Relaxed point defects in Cs2Zn3S4 (Ibam)

Each is one defect in a periodic cell, named by the atoms that it adds and removes. Nearby atoms may have rearranged, and its site needn't be the most stable one. Unless it was free, the lattice is the bulk crystal's, which may come from another functional.

One S vacancy (Cs12S23Zn18, charge +2), relaxed in r2SCAN:
53
Lattice="0 11.3408 0 8.7483 5.6704 -7.0053 -8.7483 5.6704 -7.0053" pbc="T T T"
S 1.641 9.825 -11.882
S -1.59 12.88 -11.883
S -1.298 18.576 -11.85
Zn 2.947 11.257 -10.589
Zn -2.94 14.473 -10.599
Zn 2.894 19.555 -10.566
Zn 0.022 8.871 -10.541
Zn -2.925 11.365 -10.532
Zn -2.919 19.648 -10.504
Zn -0.181 13.536 -10.285
Zn -0.363 17.283 -10.269
Zn 3.187 14.148 -10.169
S 4.169 9.804 -9.252
S -4.149 12.905 -9.252
S -1.187 15.421 -9.322
S -1.582 9.893 -9.238
S 1.63 12.807 -9.218
S -4.5 18.524 -9.228
S 1.26 18.506 -9.245
S 4.559 15.542 -9.148
Cs -7.368 6.984 -7.116
Cs -4.397 10.004 -7.105
Cs 7.113 9.982 -7.127
Cs -7.169 12.755 -7.103
Cs 4.26 7.048 -7.009
Cs 1.369 9.956 -6.976
Cs -4.239 15.641 -7.047
Cs 7.372 15.659 -7.029
Cs -1.551 7.063 -6.915
Cs -1.365 12.704 -6.867
Cs 4.472 12.725 -6.903
Cs 1.54 15.662 -6.948
S -1.295 4.177 -4.779
S 4.533 4.195 -4.782
S -4.583 7.238 -4.811
S 1.295 7.174 -4.785
S -1.619 9.838 -4.786
S 4.208 9.854 -4.849
S -4.242 12.811 -4.827
S 1.627 12.878 -4.774
Zn -2.936 3.087 -3.538
Zn 2.911 3.12 -3.477
Zn 0.013 5.671 -3.48
Zn 2.93 8.25 -3.536
Zn -2.843 8.253 -3.52
Zn 0.033 8.785 -3.497
Zn -2.911 11.357 -3.528
Zn 2.936 11.357 -3.523
Zn -0.007 13.923 -3.483
S 1.287 4.161 -2.158
S -1.287 7.194 -2.202
S 1.663 9.843 -2.226
S -1.654 12.851 -2.225

One S vacancy (Cs12S23Zn18), relaxed in r2SCAN:
53
Lattice="0 11.3408 0 8.7483 5.6704 -7.0053 -8.7483 5.6704 -7.0053" pbc="T T T"
S 1.616 9.815 -11.805
S -1.499 12.956 -11.753
S -1.203 18.369 -11.776
Zn 0.045 8.659 -10.522
Zn -2.801 11.361 -10.524
Zn 2.834 11.389 -10.485
Zn 0.153 14.176 -10.514
Zn -2.867 14.468 -10.472
Zn 2.619 14.588 -10.535
Zn 0.162 16.788 -10.492
Zn -2.854 19.501 -10.52
Zn 2.935 19.578 -10.532
S -1.565 9.78 -9.254
S 4.198 9.848 -9.251
S 4.41 15.542 -9.273
S -4.171 12.831 -9.236
S 1.363 18.428 -9.248
S -4.525 18.519 -9.211
S 1.561 12.81 -9.12
S -1.331 15.538 -9.1
Cs -4.39 9.983 -7.069
Cs -7.418 7.025 -7.004
Cs -1.532 7.034 -6.987
Cs 4.306 7.039 -6.975
Cs 1.373 9.931 -7.003
Cs 7.141 9.98 -7.041
Cs -7.187 12.717 -7.04
Cs -1.335 12.701 -7.022
Cs 4.429 12.728 -7.032
Cs 1.559 15.641 -6.957
Cs 7.352 15.613 -7.002
Cs -4.304 15.672 -6.984
S -1.274 4.148 -4.786
S 4.625 4.14 -4.781
S 1.283 7.179 -4.767
S -4.733 7.305 -4.802
S -1.664 9.833 -4.8
S 4.232 9.829 -4.782
S -4.205 12.859 -4.847
S 1.648 12.864 -4.765
Zn -2.924 3.105 -3.522
Zn 2.954 3.118 -3.491
Zn -0.029 5.675 -3.486
Zn 2.943 8.227 -3.505
Zn -3.041 8.276 -3.528
Zn -0.037 8.784 -3.508
Zn -2.967 11.345 -3.519
Zn 2.937 11.335 -3.497
Zn -0.001 13.89 -3.484
S 1.294 4.165 -2.188
S -1.371 7.201 -2.245
S 1.622 9.816 -2.216
S -1.657 12.842 -2.212

One S vacancy (Cs12S23Zn18, charge -2), relaxed in r2SCAN:
53
Lattice="0 11.3408 0 8.7483 5.6704 -7.0053 -8.7483 5.6704 -7.0053" pbc="T T T"
S 1.631 9.777 -11.773
S -1.339 18.435 -11.821
S -1.582 12.976 -11.717
Zn 2.841 15.192 -11.268
Zn 0.342 14.326 -10.682
Zn -2.859 11.368 -10.561
Zn 0.011 8.635 -10.547
Zn 2.922 11.447 -10.499
Zn -0.253 16.668 -10.513
Zn -2.928 19.528 -10.541
Zn 2.926 19.546 -10.473
Zn -2.866 14.479 -10.381
S -1.592 9.784 -9.302
S 1.511 12.821 -9.283
S 1.271 18.385 -9.312
S 4.182 9.804 -9.169
S -4.238 12.772 -9.212
S 4.615 15.507 -9.167
S -4.582 18.524 -9.237
S -1.719 15.723 -8.864
Cs -4.233 9.94 -7.164
Cs 1.508 15.601 -7.196
Cs 1.345 9.947 -7.078
Cs -1.337 12.763 -7.104
Cs 4.394 12.752 -7.09
Cs 4.294 6.998 -6.971
Cs 7.126 9.978 -6.977
Cs 7.449 15.667 -6.969
Cs -1.518 7.07 -6.914
Cs -4.431 15.551 -6.938
Cs -7.276 7.11 -6.82
Cs -7.154 12.511 -6.785
S 4.541 4.155 -4.804
S -4.324 6.905 -4.848
S 1.295 7.161 -4.784
S 4.191 9.803 -4.77
S -1.605 9.86 -4.782
S 1.621 12.853 -4.799
S -1.232 4.134 -4.739
S -4.135 12.858 -4.743
Zn -2.898 3.132 -3.458
Zn 2.902 3.116 -3.499
Zn -3.043 8.236 -3.506
Zn 2.919 8.205 -3.478
Zn -0.024 8.765 -3.49
Zn 2.898 11.312 -3.506
Zn 0.023 13.895 -3.461
Zn 0.003 5.678 -3.445
Zn -2.878 11.33 -3.421
S -1.284 7.198 -2.179
S 1.615 9.801 -2.183
S 1.311 4.167 -2.142
S -1.586 12.872 -2.137

One S vacancy (Cs12S23Zn18, charge -4), loosely relaxed in r2SCAN:
53
Lattice="0 11.3408 0 8.7483 5.6704 -7.0053 -8.7483 5.6704 -7.0053" pbc="T T T"
Zn 1.632 15.605 -12.088
S -1.358 18.594 -11.809
S 1.66 9.823 -11.72
S -1.785 12.805 -11.733
Zn 0.697 13.758 -10.837
Zn -2.962 19.618 -10.571
Zn 0.001 8.683 -10.476
Zn -3.041 11.332 -10.519
Zn 0.032 16.632 -10.542
Zn 2.976 11.48 -10.434
Zn -2.791 14.409 -10.36
Zn 2.933 19.614 -10.39
S -1.682 9.821 -9.254
S -4.573 18.54 -9.264
S 4.304 9.837 -9.13
S -4.304 12.783 -9.124
S 4.733 15.517 -9.054
S 1.301 18.642 -9.072
S 1.601 12.544 -8.952
S -1.641 15.692 -8.914
Cs 1.589 15.569 -7.413
Cs -7.195 6.958 -7.059
Cs -1.335 12.722 -7.127
Cs 4.289 7.036 -7.014
Cs -1.526 7.067 -6.962
Cs -4.278 9.93 -6.989
Cs 4.536 12.675 -7.026
Cs -7.219 12.821 -7.006
Cs 1.378 9.926 -6.901
Cs -4.345 15.562 -6.907
Cs 7.445 15.717 -6.878
Cs 7.447 9.914 -6.708
S -1.235 4.112 -4.791
S 4.41 4.19 -4.843
S -4.326 6.946 -4.845
S 1.301 7.139 -4.77
S -1.596 9.866 -4.775
S 1.619 12.831 -4.819
S 4.233 9.781 -4.74
S -4.147 12.857 -4.663
Zn 2.868 3.117 -3.522
Zn -0.013 5.645 -3.473
Zn 2.935 8.205 -3.485
Zn -3.098 8.262 -3.47
Zn -0.047 8.731 -3.492
Zn 2.933 11.322 -3.537
Zn 0.037 13.9 -3.49
Zn -2.858 3.126 -3.426
Zn -2.851 11.324 -3.365
S 1.297 4.165 -2.191
S -1.293 7.166 -2.202
S 1.608 9.83 -2.246
S -1.525 12.879 -2.124

One S vacancy (Cs12S23Zn18, charge -3, atomic moments summing to 0.5 μB), relaxed in r2SCAN:
53
Lattice="0 11.3408 0 8.7483 5.6704 -7.0053 -8.7483 5.6704 -7.0053" pbc="T T T"
Zn 1.642 15.639 -12.078
S -1.315 18.444 -11.765
S 1.647 9.773 -11.739
S -1.632 12.889 -11.681
Zn 0.411 14.008 -10.654
Zn 0.022 8.626 -10.496
Zn -2.909 11.33 -10.508
Zn 2.928 11.457 -10.458
Zn -0.078 16.619 -10.461
Zn -2.917 19.533 -10.534
Zn -2.832 14.452 -10.354
Zn 2.932 19.547 -10.436
S -1.622 9.771 -9.253
S 4.244 9.815 -9.155
S -4.252 12.784 -9.179
S -4.572 18.533 -9.234
S 1.296 18.491 -9.153
S 1.501 12.634 -9.091
S 4.725 15.531 -9.045
S -1.647 15.683 -8.865
Cs 1.604 15.559 -7.293
Cs -1.348 12.714 -7.056
Cs 4.482 12.695 -7.07
Cs -7.172 12.803 -7.078
Cs -7.241 6.983 -6.971
Cs 4.327 7.025 -6.988
Cs -4.289 9.934 -7.007
Cs 1.369 9.917 -7.003
Cs -1.535 7.064 -6.91
Cs -4.367 15.575 -6.879
Cs 7.462 15.658 -6.886
Cs 7.357 9.951 -6.849
S -1.233 4.123 -4.773
S 4.539 4.158 -4.82
S -4.394 6.984 -4.831
S 1.314 7.16 -4.783
S 4.249 9.804 -4.763
S -1.602 9.861 -4.776
S 1.648 12.852 -4.83
S -4.128 12.844 -4.685
Zn 2.921 3.125 -3.532
Zn 0.005 5.66 -3.479
Zn 2.951 8.225 -3.505
Zn -3.113 8.275 -3.467
Zn -0.036 8.751 -3.501
Zn 2.945 11.339 -3.538
Zn 0.052 13.904 -3.49
Zn -2.866 3.124 -3.432
Zn -2.843 11.32 -3.362
S 1.629 9.841 -2.253
S 1.331 4.169 -2.212
S -1.289 7.175 -2.215
S -1.525 12.888 -2.126

One S vacancy (Cs12S23Zn18, charge -1, atomic moments summing to 0.5 μB), relaxed in r2SCAN:
53
Lattice="0 11.3408 0 8.7483 5.6704 -7.0053 -8.7483 5.6704 -7.0053" pbc="T T T"
S 1.626 9.811 -11.793
S -1.333 18.495 -11.834
S -1.544 12.965 -11.743
Zn 2.771 14.607 -10.803
Zn 0.216 14.316 -10.662
Zn -0.071 16.787 -10.608
Zn 0.002 8.681 -10.544
Zn -2.839 11.377 -10.528
Zn 2.893 11.396 -10.489
Zn -2.923 19.574 -10.532
Zn 2.918 19.555 -10.514
Zn -2.867 14.465 -10.424
S -1.597 9.806 -9.253
S 4.513 15.479 -9.257
S 1.286 18.411 -9.317
S 4.183 9.809 -9.197
S -4.211 12.805 -9.208
S 1.576 12.858 -9.239
S -4.557 18.548 -9.212
S -1.456 15.573 -8.995
Cs -1.326 12.717 -7.061
Cs 4.415 12.745 -7.054
Cs 1.537 15.63 -7.088
Cs -1.532 7.037 -6.994
Cs 4.292 7.029 -6.978
Cs -4.379 9.948 -7.001
Cs 1.36 9.943 -7.044
Cs 7.14 9.993 -6.988
Cs -4.32 15.621 -6.978
Cs 7.373 15.661 -6.997
Cs -7.354 7.066 -6.889
Cs -7.19 12.672 -6.945
S -1.261 4.137 -4.756
S 4.549 4.193 -4.795
S -4.45 7.051 -4.828
S 1.297 7.165 -4.774
S -1.612 9.833 -4.79
S 4.219 9.826 -4.763
S -4.175 12.85 -4.797
S 1.641 12.871 -4.771
Zn -2.919 3.109 -3.482
Zn 2.92 3.146 -3.48
Zn -0.007 5.667 -3.468
Zn -2.967 8.222 -3.505
Zn 2.937 8.223 -3.49
Zn -0.004 8.771 -3.495
Zn -2.925 11.319 -3.479
Zn 2.927 11.34 -3.489
Zn 0.007 13.891 -3.465
S -1.292 7.193 -2.19
S 1.627 9.82 -2.192
S -1.632 12.844 -2.18
S 1.288 4.165 -2.148

One S vacancy (Cs12S23Zn18, charge +1, atomic moments summing to 0.4 μB), relaxed in r2SCAN:
53
Lattice="0 11.3408 0 8.7483 5.6704 -7.0053 -8.7483 5.6704 -7.0053" pbc="T T T"
S 1.639 9.833 -11.844
S -1.502 12.913 -11.806
S -1.282 18.531 -11.839
Zn -2.878 14.451 -10.562
Zn 2.916 19.569 -10.563
Zn 0.024 8.834 -10.536
Zn 2.925 11.307 -10.513
Zn -2.837 11.367 -10.521
Zn 2.805 14.35 -10.474
Zn -2.912 19.606 -10.51
Zn 0.115 13.862 -10.433
Zn -0.284 17.218 -10.278
S 4.438 15.503 -9.264
S -1.59 9.83 -9.219
S 4.195 9.791 -9.238
S -4.139 12.877 -9.247
S -1.209 15.463 -9.236
S -4.512 18.528 -9.217
S 1.293 18.507 -9.238
S 1.632 12.744 -9.116
Cs -7.371 7.006 -7.051
Cs -4.411 9.982 -7.054
Cs 7.135 9.972 -7.086
Cs -7.181 12.747 -7.085
Cs 4.295 7.034 -6.995
Cs 1.375 9.932 -6.952
Cs -1.339 12.698 -6.953
Cs 4.458 12.733 -6.988
Cs -4.267 15.649 -7.028
Cs 1.567 15.646 -6.97
Cs 7.345 15.657 -7.049
Cs -1.56 7.051 -6.901
S -1.277 4.151 -4.789
S 4.571 4.195 -4.778
S -4.615 7.206 -4.81
S 1.295 7.17 -4.767
S -1.651 9.823 -4.786
S 4.238 9.84 -4.812
S -4.222 12.835 -4.843
S 1.652 12.875 -4.772
Zn -2.921 3.082 -3.536
Zn 2.928 3.134 -3.48
Zn -0.011 5.665 -3.481
Zn -2.969 8.241 -3.502
Zn 2.943 8.241 -3.517
Zn -0.009 8.779 -3.502
Zn -2.959 11.334 -3.52
Zn 2.947 11.349 -3.51
Zn 0.001 13.893 -3.487
S 1.281 4.158 -2.168
S -1.324 7.191 -2.218
S 1.643 9.834 -2.232
S -1.654 12.833 -2.226
